Relaxed crystal structures

LuO (Fm-3m), relaxed in HSE06:
{"group": "Fm-3m", "cell": {"a": 4.699}, "sites": [["Lu", "4a", 0, 0, 0], ["O", "4b", 0.5, 0.5, 0.5]]}

Lu2BiO2 (I4/mmm), relaxed in HSE06:
{"group": "I4/mmm", "cell": {"a": 3.801, "c": 13.303}, "sites": [["Lu", "4e", 0, 0, 0.3307], ["O", "4d", 0, 0.5, 0.25], ["Bi", "2a", 0, 0, 0]]}

LuHf4O3 (R-3m), relaxed in HSE06:
{"group": "R-3m", "cell": {"a": 3.239, "c": 38.898}, "sites": [["Lu", "3a", 0, 0, 0], ["O", "6c", 0, 0, 0.3672], ["Hf", "6c", 0, 0, 0.2633], ["Hf", "6c", 0, 0, 0.1323], ["O", "3b", 0, 0, 0.5]]}

Hf2O (P-3m1), relaxed in HSE06:
{"group": "P-3m1", "cell": {"a": 3.209, "c": 5.161}, "sites": [["Hf", "2d", "1/3", "2/3", 0.2665], ["O", "1a", 0, 0, 0]]}

Lu2BiO (P4/nmm), relaxed in HSE06:
{"group": "P4/nmm", "origin": 2, "cell": {"a": 4.413, "c": 8.627}, "sites": [["Lu", "2a", 0.75, 0.25, 0], ["Lu", "2c", 0.25, 0.25, 0.3375], ["Bi", "2c", 0.25, 0.25, 0.6986], ["O", "2c", 0.25, 0.25, 0.0705]]}

Lu2Hf2O7 (Cmmm), relaxed in HSE06:
{"group": "Cmmm", "cell": {"a": 7.044, "b": 7.488, "c": 5.248}, "sites": [["Lu", "4g", 0.2321, 0, 0], ["Hf", "4j", 0, 0.2289, 0.5], ["O", "2c", 0.5, 0, 0.5], ["O", "4k", 0, 0, 0.2589], ["O", "8m", 0.25, 0.25, 0.2513]]}

Lu2BiO2 (P-3m1), relaxed in HSE06:
{"group": "P-3m1", "cell": {"a": 3.727, "c": 7.655}, "sites": [["Lu", "2d", "1/3", "2/3", 0.3164], ["O", "2d", "1/3", "2/3", 0.6126], ["Bi", "1a", 0, 0, 0]]}

LuBiO (P4/nmm), relaxed in HSE06:
{"group": "P4/nmm", "origin": 2, "cell": {"a": 3.754, "c": 9.325}, "sites": [["O", "2a", 0.75, 0.25, 0], ["Lu", "2c", 0.25, 0.25, 0.117], ["Bi", "2c", 0.25, 0.25, 0.6247]]}

Lu2GeO (P4/nmm), relaxed in HSE06:
{"group": "P4/nmm", "origin": 2, "cell": {"a": 4.295, "c": 8.244}, "sites": [["Lu", "2a", 0.75, 0.25, 0], ["Lu", "2c", 0.25, 0.25, 0.3478], ["Ge", "2c", 0.25, 0.25, 0.7046], ["O", "2c", 0.25, 0.25, 0.0781]]}
